Relaxed point defects in CaZn3O4 (Pmn21)

Each is one defect in a periodic cell, named by the atoms that it adds and removes. Nearby atoms may have rearranged, and its site needn't be the most stable one. Unless it was free, the lattice is the bulk crystal's, which may come from another functional.

O in place of one Ca atom (Ca7O33Zn24, charge +1, atomic moments summing to 0.9 μB), loosely relaxed in r2SCAN:
64
Lattice="6.7465 5.8102 -5.2981 6.7465 -5.8102 -5.2981 -6.7465 5.8102 -5.2981" pbc="T T T"
O 6.741 4.879 -13.411
Zn 4.985 3.857 -13.212
Zn 8.496 3.851 -13.183
Ca 3.394 6.82 -13.201
O 6.751 1.417 -11.256
O 1.38 3.811 -11.278
O 4.669 3.774 -11.273
O 1.818 9.597 -11.257
O 8.747 3.797 -11.237
O 10.193 0.94 -10.96
O 3.33 0.92 -10.87
O 3.355 6.71 -10.896
Ca 6.694 4.72 -10.765
Zn 1.679 7.743 -10.584
Zn 1.607 1.867 -10.522
Zn 5.017 1.988 -10.527
Zn 8.504 1.967 -10.544
Zn 3.227 4.792 -10.513
Ca -0.001 10.537 -10.433
O 10.063 -1.128 -8.561
O 6.764 -0.838 -8.563
O -1.523 2.033 -8.611
O 1.509 2.034 -8.592
O 5.214 2.034 -8.587
O 8.317 2.031 -8.598
O 3.321 4.602 -8.584
O -1.563 7.882 -8.647
O 1.543 7.887 -8.634
O 3.447 -1.173 -8.524
O 6.739 4.871 -8.443
Zn 5.216 -1.91 -8.09
Zn 8.321 -1.901 -8.087
Ca 3.366 0.999 -7.967
Ca 3.347 6.763 -7.978
Zn -0.009 6.93 -7.958
Zn 6.765 1.031 -7.943
Zn -1.628 3.872 -7.931
Zn 1.61 3.874 -7.917
Zn 5.071 3.874 -7.937
Zn 8.39 3.866 -7.923
O -0.013 4.979 -7.948
Ca -3.333 6.788 -7.875
Zn -0.004 1.081 -7.828
O 5.659 -2.046 -6.004
O 6.747 1.26 -6.005
O 4.924 3.796 -5.97
O 6.771 -4.819 -5.933
O -0.001 1.132 -5.858
O -1.86 3.752 -5.931
O 1.842 3.772 -5.921
O 3.381 0.937 -5.662
Ca -0.012 4.978 -5.565
O 6.816 -1.417 -5.468
Zn 5.062 1.94 -5.301
Zn 3.375 4.753 -5.258
Zn 5.165 -3.964 -5.242
Zn -1.682 1.954 -5.216
Zn 1.677 1.968 -5.217
Zn -3.379 4.725 -5.225
Zn 3.298 -0.9 -5.136
O 3.399 -1.168 -3.249
O -1.534 2.014 -3.236
O 1.57 2.016 -3.237
Zn 0.019 0.978 -2.627

O in place of one Ca atom (Ca7O33Zn24, charge -1, atomic moments summing to 0.9 μB), loosely relaxed in r2SCAN:
64
Lattice="6.7465 5.8102 -5.2981 6.7465 -5.8102 -5.2981 -6.7465 5.8102 -5.2981" pbc="T T T"
O 6.77 4.888 -13.55
Zn 5.017 3.909 -13.197
Zn 8.537 3.949 -13.207
O 6.751 1.269 -11.25
O 1.81 3.775 -11.257
O 8.604 3.818 -11.26
O 1.874 9.6 -11.258
O 4.909 3.832 -11.244
O 3.387 0.907 -11.012
O 10.106 0.879 -11.007
O 3.423 6.731 -10.885
Zn 1.654 1.985 -10.625
Zn 5.01 1.99 -10.57
Zn 8.5 1.986 -10.567
Zn 3.28 4.745 -10.556
Ca 6.762 4.86 -10.622
Zn 1.701 7.723 -10.586
Ca 0.001 10.554 -10.548
O -0.812 4.938 -8.86
O 10.067 -1.231 -8.616
O 3.482 -1.137 -8.595
O -1.658 1.84 -8.592
O 1.542 1.961 -8.629
O 5.192 1.998 -8.621
O 8.274 1.987 -8.628
O 3.422 4.633 -8.58
O -1.536 7.921 -8.627
O 1.662 7.959 -8.632
O 6.771 -0.901 -8.498
O 6.716 4.893 -8.318
O 0.371 5.181 -8.209
Zn -2.021 3.605 -7.951
Zn 1.829 3.733 -7.967
Ca 3.434 6.793 -8.002
Zn 8.328 -1.966 -7.854
Ca 9.999 0.836 -7.874
Zn -0.017 1.04 -7.907
Ca 3.391 0.956 -7.895
Zn 6.729 0.979 -7.886
Zn 5.1 3.816 -7.906
Zn 8.317 3.796 -7.9
Zn 0.071 7.233 -7.882
Zn 5.205 -1.916 -7.847
O 4.913 -2.089 -5.963
O 6.79 1.29 -5.997
O -1.806 3.794 -6.04
O 1.829 3.76 -6.011
O 4.898 3.751 -5.961
O 6.737 -4.746 -5.9
O 0.021 1.197 -5.941
O 3.374 0.908 -5.592
Ca 0.02 4.902 -5.434
Zn 5.078 -3.864 -5.275
Zn 3.467 -1.063 -5.272
Zn 5.115 1.869 -5.291
Zn -1.659 1.982 -5.262
Zn 3.371 4.741 -5.278
Zn -3.348 4.774 -5.265
Zn 1.697 1.969 -5.229
O 3.214 -1.21 -3.314
O 1.558 1.992 -3.279
O -1.479 2.058 -3.312
Ca 3.423 0.934 -2.723
Zn 0.019 1.036 -2.573

O in place of one Ca atom (Ca7O33Zn24, charge -3, atomic moments summing to 0.9 μB), loosely relaxed in r2SCAN:
64
Lattice="6.7465 5.8102 -5.2981 6.7465 -5.8102 -5.2981 -6.7465 5.8102 -5.2981" pbc="T T T"
O 6.748 4.868 -13.707
Zn 5.03 3.921 -13.219
Zn 8.466 3.921 -13.215
Ca 3.324 6.798 -13.157
O 6.748 1.285 -11.348
O 1.877 3.63 -11.303
O 4.927 3.885 -11.254
O 8.569 3.887 -11.25
O 2.002 9.532 -11.197
O 3.391 0.867 -11.02
O 10.104 0.87 -11.02
O 3.361 6.668 -10.86
Zn 5.02 1.993 -10.718
Zn 8.475 1.994 -10.716
Zn 1.657 1.899 -10.554
Zn 3.255 4.687 -10.544
Ca 6.747 4.795 -10.452
Zn 1.561 7.594 -10.519
O 0.006 6.278 -10.126
O 5.16 2.01 -8.76
O 8.337 2.008 -8.757
O -1.566 1.94 -8.576
O 1.571 1.939 -8.575
O 3.375 4.559 -8.562
O 3.451 -1.115 -8.537
O 10.044 -1.113 -8.535
O 6.748 -0.869 -8.472
O -1.63 7.909 -8.535
O 1.633 7.911 -8.533
O 6.75 4.825 -8.159
Zn 6.748 1.048 -8.064
Zn 0.002 6.817 -8.121
Zn -1.643 3.81 -7.955
Zn 1.651 3.809 -7.953
Ca 3.4 6.731 -8.012
Zn 5.171 -1.947 -7.872
Zn 8.325 -1.946 -7.871
Zn 0.003 0.976 -7.924
Ca 3.428 0.987 -7.861
O 0.004 4.827 -7.888
Zn 5.047 3.724 -7.822
Zn 8.453 3.725 -7.826
O 6.742 2.103 -6.444
O 4.872 -2.179 -6.005
O 6.748 -4.823 -5.86
O 0.002 1.076 -5.93
O -1.806 3.703 -5.939
O 1.811 3.704 -5.937
O 4.749 3.732 -5.896
O 3.39 0.86 -5.563
Ca 0.002 4.912 -5.516
Ca 6.75 4.564 -5.431
Zn 5.092 -3.91 -5.256
Zn -1.682 1.908 -5.251
Zn 1.684 1.908 -5.251
Zn 3.495 -1.121 -5.244
Zn 5.186 1.785 -5.221
Zn -3.289 4.747 -5.212
Zn 3.29 4.751 -5.21
O 3.377 -1.251 -3.263
O -1.497 1.988 -3.294
O 1.5 1.99 -3.294
Ca 3.349 0.922 -2.713
Zn 0.002 1.013 -2.524

O in place of one Zn atom (Ca8O33Zn23, charge +2), loosely relaxed in r2SCAN:
64
Lattice="6.7465 5.8102 -5.2981 6.7465 -5.8102 -5.2981 -6.7465 5.8102 -5.2981" pbc="T T T"
O 6.718 4.614 -13.376
Zn 4.984 3.717 -13.158
Zn 8.455 3.743 -13.179
O 1.826 3.777 -11.258
O 6.749 1.211 -11.221
O 4.874 3.771 -11.202
O 8.613 3.77 -11.22
O 1.763 9.63 -11.246
O 3.315 6.699 -11.045
O 3.348 0.899 -10.878
Ca 6.737 4.94 -10.885
O 10.194 0.937 -10.712
Zn 1.681 1.96 -10.593
Ca 0.024 4.881 -10.567
Zn 1.665 7.772 -10.599
Zn 5.051 1.961 -10.514
Zn 8.401 1.99 -10.482
Zn 3.352 4.759 -10.517
Ca 0.003 10.663 -10.369
O 1.602 2.176 -8.694
O 10.089 -1.286 -8.573
O 5.157 2.004 -8.561
O 3.398 4.699 -8.553
O -1.626 7.73 -8.607
O 1.562 7.759 -8.622
O 3.364 -1.269 -8.546
O 8.272 1.989 -8.542
O 6.756 4.891 -8.516
O 6.729 -0.927 -8.256
O -1.338 2.016 -8.346
O 0.013 4.922 -8.249
Ca 3.31 0.909 -7.993
Ca 10.109 0.887 -8.04
Zn 5.123 3.872 -7.957
Zn 5.089 -1.985 -7.883
Zn 8.371 -2.002 -7.902
Zn 6.703 1.049 -7.872
Zn 8.351 3.845 -7.919
Zn 1.715 3.901 -7.914
Zn -0.02 6.892 -7.897
Zn -1.648 4.004 -7.815
Ca 3.364 6.779 -7.785
O -0.229 1.306 -7.741
O -0.235 1.43 -6.328
O 6.774 -4.694 -5.97
O 4.979 3.818 -5.966
O 1.857 3.86 -5.956
O 4.963 -2.062 -5.895
O 6.725 1.179 -5.914
O -1.858 3.867 -5.89
O 3.372 0.873 -5.679
Zn 5.143 -3.881 -5.338
Zn 5.058 1.972 -5.284
Ca 0.008 4.887 -5.254
Zn 3.402 -1.09 -5.219
Zn -1.99 2.072 -5.217
Zn 1.965 2.111 -5.226
Zn 3.445 4.742 -5.231
Zn -3.448 4.757 -5.212
O 1.49 1.988 -3.375
O 3.394 -1.273 -3.255
O -1.576 1.984 -3.328
Zn -0.032 0.97 -2.669
Ca 3.292 0.885 -2.599

O in place of one Zn atom (Ca8O33Zn23, charge -2), loosely relaxed in r2SCAN:
64
Lattice="6.7465 5.8102 -5.2981 6.7465 -5.8102 -5.2981 -6.7465 5.8102 -5.2981" pbc="T T T"
O 6.709 4.885 -13.442
Zn 4.998 3.807 -13.245
Zn 8.409 3.831 -13.102
Ca 3.324 6.648 -12.949
O 1.856 4.403 -11.56
O 6.924 1.304 -11.255
O 4.872 3.743 -11.26
O 1.833 9.498 -11.298
O 8.654 3.814 -11.159
O 1.269 0.906 -11.149
O 10.175 0.945 -11.116
O 3.99 0.583 -10.728
Ca 6.741 4.807 -10.717
O 3.388 6.731 -10.654
Zn 5.273 1.999 -10.483
Zn 8.596 1.963 -10.502
Zn 3.346 4.644 -10.453
Ca 0.071 4.786 -10.472
Zn 1.621 7.719 -10.545
Ca 0.132 10.703 -10.471
O 10.172 -1.111 -8.67
O -1.683 1.965 -8.588
O -1.758 7.757 -8.566
O 1.415 7.872 -8.6
O 3.315 -1.285 -8.547
O 6.659 -0.864 -8.463
O 8.372 1.961 -8.538
O 5.297 2.107 -8.529
O 3.384 4.601 -8.499
Ca 3.326 0.999 -8.406
O 1.463 2.097 -8.356
O 6.777 4.9 -8.421
O -0.061 4.933 -8.168
Zn 8.388 -1.899 -8.09
Ca 3.323 6.81 -8.11
Zn -1.777 3.851 -7.967
Zn 8.433 3.856 -7.966
Zn 5.075 -1.896 -7.868
Zn -0.054 1.11 -7.868
Zn -0.134 6.927 -7.896
Zn 6.756 1.021 -7.846
Zn 1.661 3.882 -7.804
Zn 5.134 3.901 -7.829
Ca -3.615 6.861 -7.456
O 6.52 -4.712 -6.149
O -1.842 3.625 -6.036
O 4.943 -1.955 -5.892
O 3.376 0.958 -5.943
O 0.002 1.149 -5.866
O 6.682 1.12 -5.867
O 5.022 3.832 -5.878
O 1.786 3.924 -5.842
Ca -0.163 4.96 -5.452
Zn 1.765 1.992 -5.404
Zn 3.4 -0.877 -5.251
Zn 4.958 1.945 -5.273
Zn 3.432 4.829 -5.313
Zn 4.974 -3.796 -5.241
Zn -1.648 1.923 -5.193
Zn -3.348 4.554 -5.227
O 1.573 2.07 -3.423
O 3.338 -1.007 -3.255
O -1.547 2.085 -3.25
Zn 0.037 1.056 -2.823

O in place of one Zn atom (Ca8O33Zn23, charge -4), loosely relaxed in r2SCAN:
64
Lattice="6.7465 5.8102 -5.2981 6.7465 -5.8102 -5.2981 -6.7465 5.8102 -5.2981" pbc="T T T"
O 6.726 4.828 -13.607
Zn 8.357 3.734 -13.157
Zn 5.047 3.836 -13.204
Ca 3.369 6.763 -12.963
O 2.066 3.259 -11.42
O 6.889 1.193 -11.344
O 1.859 9.349 -11.281
O 10.111 0.896 -11.169
O 5.008 3.7 -11.223
O 8.594 3.815 -11.206
Ca 0.235 4.597 -10.67
O 3.938 0.529 -10.636
Zn 8.546 1.937 -10.592
Zn 3.286 4.535 -10.623
O 3.657 6.562 -10.584
Zn 1.572 7.444 -10.639
Ca 0.041 10.51 -10.611
Zn 5.312 1.926 -10.451
Ca 6.76 4.836 -10.517
O 8.382 2.048 -8.661
O 1.446 7.755 -8.662
O 10.19 -1.105 -8.627
O -1.614 1.997 -8.628
O 3.373 4.465 -8.582
O 3.294 -1.381 -8.55
O 5.403 1.993 -8.494
O 6.586 -0.975 -8.429
O 1.559 1.951 -8.395
O -1.823 7.767 -8.435
Ca 3.422 0.887 -8.289
O -0.007 4.844 -8.332
O 6.765 4.862 -8.237
Ca 3.364 6.679 -8.194
Zn -0.024 1.035 -7.973
Zn -1.745 3.87 -8.019
Zn 8.495 3.85 -7.951
Zn -0.158 6.818 -8.032
Zn 8.401 -1.796 -7.905
Zn 1.659 3.76 -7.872
Zn 5.02 -1.987 -7.818
Zn 5.084 3.79 -7.842
Zn 6.875 0.949 -7.666
Ca -3.684 7.192 -7.223
O 8.385 0.039 -6.657
O -1.803 3.579 -6.056
O 0.026 1.08 -5.96
O 6.575 -4.869 -5.917
O 3.253 0.884 -5.892
O 4.863 3.753 -5.891
O 1.742 3.869 -5.89
O 4.925 -2.019 -5.847
O 6.376 1.071 -5.632
Ca -0.157 4.905 -5.381
Zn 5.023 -3.936 -5.301
Zn 1.692 1.959 -5.348
Zn 3.345 4.821 -5.284
Zn 3.394 -0.948 -5.194
Zn -1.528 1.891 -5.152
Zn -3.334 4.457 -5.23
Zn 4.748 1.909 -5.131
O 1.498 2.054 -3.397
O 3.351 -0.939 -3.191
O -1.512 2.015 -3.196
Zn 0.057 1.092 -2.505

O in place of one Zn atom (Ca8O33Zn23, charge +1, atomic moments summing to 0.9 μB), loosely relaxed in r2SCAN:
64
Lattice="6.7465 5.8102 -5.2981 6.7465 -5.8102 -5.2981 -6.7465 5.8102 -5.2981" pbc="T T T"
O 6.727 4.587 -13.409
Zn 5.002 3.697 -13.169
Zn 8.457 3.725 -13.194
O 1.812 3.788 -11.258
O 6.757 1.202 -11.211
O 4.873 3.765 -11.203
O 8.624 3.756 -11.221
O 1.752 9.632 -11.247
Ca 6.742 4.936 -10.957
O 3.317 6.701 -11.047
O 3.348 0.899 -10.89
O 10.203 0.933 -10.704
Zn 1.677 1.965 -10.588
Zn 1.669 7.774 -10.591
Zn 5.047 1.955 -10.52
Zn 8.409 1.985 -10.477
Zn 3.354 4.755 -10.519
Ca 0.026 4.889 -10.549
Ca -0.003 10.671 -10.346
O 1.64 2.177 -8.678
O 10.093 -1.294 -8.575
O 5.164 1.998 -8.563
O 3.407 4.701 -8.55
O -1.635 7.696 -8.615
O 1.59 7.718 -8.62
O 3.375 -1.261 -8.546
O 8.288 1.982 -8.531
O 6.762 4.898 -8.548
O 6.729 -0.926 -8.268
O -1.383 2.058 -8.334
O 0.009 4.919 -8.238
Ca 3.327 0.898 -7.993
Ca 10.123 0.867 -8.035
Zn 5.132 3.872 -7.975
Zn 5.088 -1.982 -7.881
Zn 8.373 -2 -7.903
Zn 6.71 1.047 -7.873
Zn 8.346 3.848 -7.927
Zn 1.712 3.921 -7.912
Zn -0.015 6.9 -7.89
Zn -1.663 4.016 -7.809
Ca 3.379 6.77 -7.77
O -0.264 1.335 -7.723
O -0.236 1.459 -6.292
O 6.759 -4.69 -5.963
O 4.986 3.819 -5.977
O 1.857 3.859 -5.952
O 4.97 -2.054 -5.888
O 6.724 1.18 -5.914
O -1.864 3.873 -5.882
O 3.359 0.879 -5.685
Zn 5.143 -3.868 -5.297
Zn 5.053 1.974 -5.286
Ca 0.005 4.88 -5.263
Zn 3.397 -1.086 -5.222
Zn -1.976 2.067 -5.223
Zn 1.922 2.096 -5.247
Zn 3.449 4.732 -5.227
Zn -3.455 4.761 -5.209
O 1.476 1.99 -3.383
O 3.383 -1.251 -3.255
O -1.575 1.988 -3.324
Zn -0.036 0.966 -2.664
Ca 3.279 0.9 -2.598

O in place of one Zn atom (Ca8O33Zn23, charge -1, atomic moments summing to 0.9 μB), loosely relaxed in r2SCAN:
64
Lattice="6.7465 5.8102 -5.2981 6.7465 -5.8102 -5.2981 -6.7465 5.8102 -5.2981" pbc="T T T"
O 6.714 4.884 -13.441
Zn 5.008 3.799 -13.25
Zn 8.42 3.83 -13.102
Ca 3.298 6.595 -12.947
O 1.872 4.466 -11.568
O 6.887 1.267 -11.266
O 4.885 3.739 -11.272
O 1.821 9.571 -11.293
O 8.639 3.803 -11.156
O 10.132 0.913 -11.131
O 1.111 1.157 -10.829
O 3.856 0.646 -10.718
Ca 6.737 4.808 -10.691
O 3.406 6.754 -10.658
Zn 1.644 7.759 -10.561
Zn 8.551 1.946 -10.518
Zn 5.241 1.977 -10.497
Zn 3.369 4.652 -10.467
Ca 0.06 4.82 -10.505
Ca 0.095 10.686 -10.444
O 10.168 -1.155 -8.702
O -1.701 1.944 -8.57
O -1.704 7.755 -8.593
O 1.433 7.88 -8.613
O 3.333 -1.279 -8.538
O 6.673 -0.872 -8.465
O 8.386 1.968 -8.549
O 1.406 2.06 -8.52
O 5.307 2.1 -8.545
O 3.385 4.572 -8.517
Ca 3.347 0.994 -8.371
O 6.79 4.926 -8.371
O -0.039 4.903 -8.196
Zn 8.393 -1.9 -8.067
Ca 3.326 6.793 -8.134
Zn -1.761 3.838 -7.956
Zn 8.457 3.849 -7.972
Zn 5.085 -1.9 -7.867
Zn 6.773 1.025 -7.863
Zn 1.659 3.84 -7.873
Zn -0.09 6.899 -7.916
Zn -0.08 1.083 -7.846
Zn 5.138 3.888 -7.842
Ca -3.492 6.843 -7.533
O 6.519 -4.644 -6.073
O -1.823 3.656 -6.02
O 4.936 -1.966 -5.892
O 3.372 0.958 -5.931
O 0.024 1.161 -5.866
O 6.705 1.157 -5.889
O 1.811 3.838 -5.923
O 5.024 3.835 -5.894
Ca -0.092 4.919 -5.455
Zn 3.389 -0.89 -5.262
Zn 4.976 1.949 -5.295
Zn 1.778 1.966 -5.332
Zn 3.414 4.795 -5.343
Zn 4.832 -3.768 -5.201
Zn -1.641 1.939 -5.197
Zn -3.331 4.572 -5.217
O 1.599 2.045 -3.352
O 3.362 -1.022 -3.267
O -1.526 2.071 -3.236
Zn 0.038 1.061 -2.814

O in place of one Zn atom (Ca8O33Zn23, charge -3, atomic moments summing to 0.9 μB), loosely relaxed in r2SCAN:
64
Lattice="6.7465 5.8102 -5.2981 6.7465 -5.8102 -5.2981 -6.7465 5.8102 -5.2981" pbc="T T T"
O 6.727 4.835 -13.508
Zn 5.045 3.793 -13.205
Zn 8.386 3.755 -13.119
Ca 3.371 6.683 -12.996
O 6.864 1.237 -11.298
O 1.987 3.374 -11.345
O 1.839 9.416 -11.274
O 4.941 3.724 -11.226
O 8.616 3.796 -11.166
O 10.091 0.893 -11.106
O 3.849 0.589 -10.691
Ca 0.168 4.628 -10.571
Zn 3.298 4.589 -10.555
Ca 6.755 4.832 -10.601
O 3.513 6.646 -10.61
Zn 1.63 7.542 -10.59
Zn 5.246 1.941 -10.452
Zn 8.529 1.933 -10.529
Ca 0.058 10.573 -10.522
O 10.194 -1.178 -8.635
O -1.642 1.984 -8.615
O 8.37 1.987 -8.577
O 3.389 4.496 -8.555
O 1.466 7.785 -8.618
O 3.297 -1.349 -8.544
O 6.562 -0.974 -8.524
O 5.381 1.988 -8.495
O -1.745 7.739 -8.512
O 1.518 1.976 -8.446
Ca 3.39 0.913 -8.304
O 6.776 4.868 -8.32
O -0.014 4.854 -8.249
Ca 3.362 6.701 -8.117
Zn 8.371 -1.867 -7.963
Zn -1.761 3.845 -8.002
Zn -0.101 6.834 -7.973
Zn -0.04 1.057 -7.938
Zn 1.684 3.755 -7.853
Zn 8.454 3.832 -7.946
Zn 5.032 -1.982 -7.845
Zn 5.129 3.802 -7.847
Zn 6.864 0.89 -7.732
Ca -3.578 6.961 -7.447
O 8.368 -0.227 -6.722
O -1.833 3.597 -6.049
O 6.552 -4.848 -5.933
O 4.932 -2.011 -5.868
O 3.304 0.902 -5.875
O 0.013 1.125 -5.928
O 1.788 3.836 -5.884
O 4.928 3.77 -5.896
O 6.537 1.112 -5.726
Ca -0.126 4.893 -5.467
Zn 5.012 -3.921 -5.295
Zn 1.714 1.946 -5.313
Zn 3.382 4.798 -5.283
Zn 3.404 -0.949 -5.216
Zn -1.587 1.901 -5.161
Zn 4.859 1.916 -5.214
Zn -3.339 4.499 -5.22
O 1.515 2.051 -3.351
O 3.338 -0.972 -3.208
O -1.521 2.006 -3.214
Zn 0.038 1.063 -2.519

Ca in place of one O atom (Ca9O31Zn24, charge +2), loosely relaxed in r2SCAN:
64
Lattice="6.7465 5.8102 -5.2981 6.7465 -5.8102 -5.2981 -6.7465 5.8102 -5.2981" pbc="T T T"
O 6.747 4.704 -13.864
Zn 8.358 3.707 -13.279
Zn 5.036 3.863 -13.283
Ca 3.417 6.89 -13.223
O 6.729 1.191 -11.33
O 1.915 3.7 -11.264
O 4.986 3.836 -11.322
O 8.465 3.835 -11.328
O 1.919 9.583 -11.313
O 10.106 0.972 -10.963
O 3.36 6.739 -10.919
O 3.374 0.891 -10.702
Zn 8.418 2.008 -10.653
Zn 5.083 2.02 -10.626
Zn 3.414 4.768 -10.644
Ca 6.736 4.927 -10.502
Zn 1.701 7.81 -10.526
Zn 1.645 1.985 -10.395
O 5.249 2.013 -8.669
O 8.313 2.06 -8.68
O 3.579 4.653 -8.691
Zn -1.718 4.987 -8.715
O 3.355 -1.405 -8.582
O 10.076 -1.08 -8.555
O -1.409 1.875 -8.61
O 1.421 7.672 -8.602
O -1.787 7.832 -8.623
O 1.595 2.06 -8.419
Ca 3.454 0.762 -8.222
O 6.816 4.933 -8.181
Zn 0.05 0.697 -8.052
O 6.719 -0.85 -7.992
Zn 5.238 3.826 -8.011
Zn 8.516 3.863 -7.961
Ca 3.318 6.742 -7.962
Zn -0.196 6.802 -7.995
Zn 8.448 -1.934 -7.912
Zn 5.023 -2.041 -7.791
Zn 6.795 1.236 -7.824
Ca -3.601 6.975 -7.66
Zn 2.631 3.522 -7.554
Ca -0.181 3.228 -7.364
O -0.037 1.214 -6.057
O 4.658 3.777 -6.1
O 6.783 -4.632 -5.872
O 3.293 0.98 -5.933
O 6.69 1.384 -5.9
O 1.651 3.889 -5.946
O 4.906 -1.935 -5.798
O -1.623 3.838 -5.767
Ca 6.864 -0.842 -5.636
Ca 6.693 4.745 -5.561
Zn 3.23 -0.943 -5.448
Zn 1.693 1.92 -5.286
Zn 4.895 1.972 -5.286
Zn -3.293 4.664 -5.266
Zn 5.056 -3.828 -5.225
Zn -1.742 1.964 -5.167
Zn 3.318 4.875 -5.188
Ca 0.004 5.101 -4.924
O 3.156 -0.834 -3.433
O 1.444 2.113 -3.382
O -1.563 1.981 -3.226
Zn 0 1.103 -2.537

Ca in place of one O atom (Ca9O31Zn24, charge +4), relaxed in r2SCAN:
64
Lattice="6.7465 5.8102 -5.2981 6.7465 -5.8102 -5.2981 -6.7465 5.8102 -5.2981" pbc="T T T"
O 6.744 4.781 -13.855
Zn 5.045 3.853 -13.28
Zn 8.441 3.854 -13.275
O 2.091 9.566 -11.488
O 6.743 1.168 -11.326
O 4.999 3.851 -11.329
O 8.488 3.853 -11.324
O 1.829 3.803 -11.183
O 3.437 6.757 -11.108
O 3.369 0.947 -10.817
O 10.114 0.948 -10.813
Zn 3.412 4.803 -10.663
Zn 5.056 2.039 -10.628
Zn 8.428 2.039 -10.628
Ca 6.741 5.034 -10.601
Zn 1.818 7.797 -10.629
Zn 1.68 2 -10.478
O 5.207 2.018 -8.676
O 8.272 2.018 -8.676
O 3.549 4.759 -8.71
O -1.635 7.808 -8.675
O 1.631 7.811 -8.676
O 3.417 -1.309 -8.616
O 10.066 -1.316 -8.62
O -1.591 2.118 -8.462
O 1.576 2.125 -8.473
O 6.744 5.007 -8.252
Zn -0.004 0.795 -8.076
Ca 3.421 0.818 -8.102
Ca 10.056 0.811 -8.106
Zn 5.209 3.863 -8.108
Zn 8.278 3.867 -8.121
O 6.743 -0.836 -7.981
Zn -0.002 7.379 -7.876
Zn 5.061 -2.022 -7.836
Zn 8.424 -2.027 -7.835
Zn 6.739 1.232 -7.814
Ca -3.433 6.8 -7.845
Ca 3.428 6.805 -7.839
Zn 2.707 3.553 -7.572
Zn -2.737 3.536 -7.543
Ca -0.011 3.37 -7.424
O 4.676 3.767 -6.177
O -0.002 1.349 -6.135
O -1.668 3.912 -5.963
O 1.669 3.912 -5.975
O 4.912 -2.01 -5.886
O 6.746 1.432 -5.886
O 6.74 -4.669 -5.79
O 3.308 0.949 -5.807
Ca 6.743 -0.794 -5.642
Ca 6.753 4.677 -5.583
Zn 3.333 -1.007 -5.362
Zn 4.927 1.991 -5.331
Zn 5.055 -3.808 -5.168
Zn -1.71 1.957 -5.242
Zn 1.706 1.961 -5.245
Zn -3.337 4.814 -5.219
Zn 3.339 4.81 -5.224
Ca 0.004 5.083 -4.898
O 3.202 -1.059 -3.409
O -1.512 2.029 -3.322
O 1.505 2.026 -3.324
Zn -0.004 1.154 -2.476

Ca in place of one O atom (Ca9O31Zn24, charge +3, atomic moments summing to 0.5 μB), loosely relaxed in r2SCAN:
64
Lattice="6.7465 5.8102 -5.2981 6.7465 -5.8102 -5.2981 -6.7465 5.8102 -5.2981" pbc="T T T"
O 6.687 4.806 -13.839
Zn 8.337 3.81 -13.307
Zn 4.987 3.88 -13.297
Ca 3.416 6.833 -13.184
O 8.398 3.836 -11.359
O 6.728 1.189 -11.321
O 4.968 3.834 -11.34
O 1.997 9.583 -11.345
O 1.868 3.789 -11.183
O 10.085 0.956 -10.97
O 3.424 6.763 -10.884
O 3.373 0.908 -10.736
Zn 5.068 2.034 -10.62
Zn 8.424 2.041 -10.637
Zn 3.426 4.785 -10.626
Zn 1.75 7.811 -10.564
Zn 1.688 2.01 -10.46
Ca 6.691 4.963 -10.513
O 5.263 2.021 -8.666
O 8.31 1.969 -8.671
O 3.599 4.678 -8.676
O -1.753 7.843 -8.659
O 10.033 -1.095 -8.562
O -1.486 2.099 -8.642
O 1.48 7.769 -8.637
O 3.355 -1.335 -8.535
O 1.524 2.129 -8.461
Ca 3.427 0.843 -8.249
O 6.802 4.922 -8.188
Zn 0.048 0.814 -8.068
Zn 5.222 3.824 -7.963
Zn 8.426 3.797 -7.978
Ca 3.332 6.77 -7.971
O 6.72 -0.873 -7.913
Zn -0.153 7.142 -7.922
Zn 5.046 -2.005 -7.825
Zn 8.461 -2.003 -7.83
Zn 6.767 1.211 -7.783
Ca -3.438 6.724 -7.752
Zn 2.545 3.582 -7.637
Ca -0.166 3.321 -7.192
O -0.036 1.268 -6.064
O 3.295 1.03 -5.959
O 4.745 3.81 -6.048
O 6.815 -4.662 -5.852
O 6.72 1.391 -5.867
O 1.694 3.901 -5.947
O 4.839 -1.992 -5.779
Zn 3.14 -0.865 -5.596
Ca 6.789 -0.819 -5.573
O -1.547 3.908 -5.607
Ca 6.767 4.719 -5.537
Zn 5.068 -3.984 -5.385
Zn 4.913 1.988 -5.319
Zn 1.71 1.953 -5.242
Zn -3.261 4.688 -5.23
Zn 3.353 4.849 -5.197
Zn -1.71 2.011 -5.099
Ca 0.127 5.159 -4.82
Zn 4.662 -1.888 -3.733
O 3.049 -0.981 -3.573
O 1.571 2.037 -3.317
O -1.515 1.981 -3.157
Zn 0.069 1.075 -2.536
